Relaxed structures from a DFT study of Te on Se's site in free-standing monolayer GaSe

They can include metastable forms and reference structures, such as a clean host or a free molecule. Learned potentials proposed many of the starting structures, and made any amorphous part.

A slab (Ga72Se71Te, charge -2), relaxed in rev-vdW-DF2:
144
Lattice="22.7553 0 0 -11.3777 19.7067 0 0 0 21" pbc="T T F"
Se 7.691 2.151 7.747
Se 3.811 8.872 7.745
Se 3.848 2.153 7.758
Se 11.419 2.185 7.836
Se 1.892 5.541 7.759
Se 5.707 5.484 7.805
Se 9.506 5.47 7.817
Se 7.594 8.782 7.817
Se 11.389 8.765 7.842
Se 1.89 12.066 7.841
Se 5.705 12.082 7.835
Se 0.005 15.331 7.85
Se -1.879 18.596 7.842
Se 15.19 2.186 7.866
Se 13.295 5.472 7.854
Se 17.084 5.466 7.881
Se -3.785 8.747 7.869
Se -0.008 8.758 7.867
Se 15.18 8.757 7.863
Se -5.686 12.045 7.865
Se -1.898 12.048 7.852
Se 9.49 12.062 7.854
Se 13.277 12.052 7.863
Se -7.591 15.34 7.869
Se -3.789 15.324 7.853
Se 3.801 15.342 7.86
Se 7.592 15.347 7.866
Se 11.38 15.346 7.881
Se -5.693 18.605 7.867
Se 1.913 18.612 7.86
Se 5.705 18.621 7.895
Se 0.057 2.223 7.952
Se 18.989 2.202 7.96
Se -1.881 5.433 7.951
Se -9.509 18.646 7.952
Se 9.505 18.628 7.96
Ga 5.739 3.231 8.926
Ga 3.771 6.642 8.923
Ga 7.594 0.011 9.001
Ga 11.383 0 9.019
Ga 3.796 0.078 9.044
Ga 9.498 3.267 8.994
Ga 13.294 3.277 9.031
Ga 0.069 6.533 9.044
Ga 7.585 6.569 8.973
Ga 11.382 6.564 9.01
Ga 15.189 6.561 9.041
Ga -5.673 9.849 9.038
Ga -1.883 9.853 9.036
Ga 1.91 9.856 9
Ga 5.682 9.877 8.993
Ga 9.479 9.859 9.01
Ga 13.279 9.856 9.03
Ga -3.784 13.143 9.034
Ga 0 13.143 9.027
Ga 3.795 13.143 9.019
Ga -7.581 13.154 9.038
Ga 7.589 13.159 9.031
Ga 11.38 13.159 9.041
Ga -5.682 16.434 9.036
Ga -1.892 16.42 9.028
Ga 1.899 16.424 9.033
Ga 15.181 0.003 9.052
Ga 18.981 0.01 9.099
Ga 0.008 0.153 9.135
Ga -1.76 3.215 9.134
Ga 17.079 3.277 9.073
Ga -3.766 6.553 9.067
Ga 5.697 16.43 9.052
Ga 9.481 16.437 9.073
Ga -9.482 16.453 9.068
Ga 2.935 3.884 9.514
Ga 5.581 3.282 11.379
Ga 3.736 6.473 11.376
Ga 7.57 6.56 11.427
Ga 7.58 0.034 11.464
Ga 11.367 0.002 11.478
Ga 15.159 -0.001 11.511
Ga 3.795 0.054 11.51
Ga 1.694 3.167 11.548
Ga 9.445 3.266 11.453
Ga 13.256 3.278 11.487
Ga 17.022 3.279 11.524
Ga 0.047 6.544 11.509
Ga -3.793 6.576 11.52
Ga 11.365 6.561 11.467
Ga 15.172 6.563 11.499
Ga 1.924 9.831 11.463
Ga 5.654 9.831 11.452
Ga 9.468 9.846 11.467
Ga -5.682 9.854 11.496
Ga -1.888 9.852 11.491
Ga 13.27 9.851 11.487
Ga -7.581 13.144 11.496
Ga -3.785 13.142 11.492
Ga 0.001 13.135 11.484
Ga 3.789 13.128 11.477
Ga 7.57 13.125 11.487
Ga 11.374 13.142 11.499
Ga -9.476 16.419 11.52
Ga -5.686 16.429 11.492
Ga -1.898 16.424 11.485
Ga 1.89 16.418 11.491
Ga 5.682 16.413 11.511
Ga 9.454 16.386 11.524
Ga 20.837 3.259 11.612
Ga 7.572 19.699 11.557
Ga 11.343 19.7 11.612
Se 7.568 2.205 12.629
Se 11.355 2.192 12.647
Se 5.679 5.468 12.568
Se 9.467 5.469 12.622
Se 3.798 8.734 12.627
Se 7.574 8.749 12.622
Se 0.01 8.777 12.65
Se 11.368 8.753 12.648
Se 1.896 12.035 12.646
Se 5.68 12.021 12.647
Se -1.903 18.615 12.647
Se 3.833 2.185 12.728
Se 15.12 2.185 12.697
Se 18.864 2.185 12.735
Se -1.907 5.518 12.699
Se 1.912 5.51 12.727
Se 13.259 5.475 12.658
Se 17.05 5.481 12.698
Se -3.797 8.778 12.686
Se 15.165 8.762 12.667
Se -5.685 12.045 12.669
Se -1.893 12.049 12.67
Se 9.474 12.029 12.658
Se 13.275 12.037 12.667
Se -7.57 15.314 12.687
Se -3.785 15.326 12.671
Se -0.004 15.325 12.666
Se 3.777 15.313 12.668
Se 7.556 15.286 12.696
Se 11.375 15.31 12.698
Se 9.427 18.528 12.735
Se -9.449 18.581 12.699
Se -5.668 18.611 12.651
Se 1.876 18.606 12.669
Se 5.653 18.591 12.705
Te -0.181 2.085 13.255
